Relaxed structures from a DFT study of gaseous BBr2(SH); name: dibromo(sulfanyl)borane

They can include metastable forms and fragments. An ion may have rearranged or come apart. Learned potentials proposed many of the starting structures.

The neutral form of BBr2(SH) (1 B, 2 Br, 1 H and 1 S atoms, singlet), relaxed in ωB97X-D3(BJ):
5
pbc="F F F"
B -0.262 -0.082 0.341
Br -0.786 -1.116 1.851
Br -1.259 1.471 -0.131
S 1.161 -0.626 -0.573
H 1.147 0.352 -1.488

The cation of BBr2(SH) (1 B, 2 Br, 1 H and 1 S atoms, charge +1, doublet), relaxed in ωB97X-D3(BJ):
5
pbc="F F F"
B -0.288 -0.022 0.474
Br -0.879 -1.372 1.552
Br -1.057 1.622 -0.026
S 1.357 0.119 -0.415
H 0.867 -0.347 -1.586

The anion of BBr2(SH) (1 B, 2 Br, 1 H and 1 S atoms, charge -1, doublet), relaxed in ωB97X-D3(BJ):
5
pbc="F F F"
B 0.288 0.428 0.458
Br -0.407 -0.686 1.979
Br -1.011 1.875 -0.044
S 1.093 -0.478 -0.932
H 0.037 -1.138 -1.461

The neutral form of BBr(SH) (1 B, 1 Br, 1 H and 1 S atoms, doublet), relaxed in ωB97X-D3(BJ):
4
pbc="F F F"
B 0.541 -0.366 -0.08
Br 0.499 -1.84 -1.251
S -0.831 0.694 0.234
H -0.21 1.512 1.097

The cation of BBr(SH) (1 B, 1 Br, 1 H and 1 S atoms, charge +1, singlet), relaxed in ωB97X-D3(BJ):
4
pbc="F F F"
B 0.003 -0.408 -0.327
Br 1.001 -1.709 -0.973
S -1.005 0.83 0.258
H 0.001 1.288 1.042

The anion of BBr(SH) (1 B, 1 Br, 1 H and 1 S atoms, charge -1, singlet), relaxed in ωB97X-D3(BJ):
4
pbc="F F F"
B 0.856 -0.278 0.087
Br 0.401 -1.815 -1.283
S -0.808 0.573 0.16
H -0.448 1.52 1.037
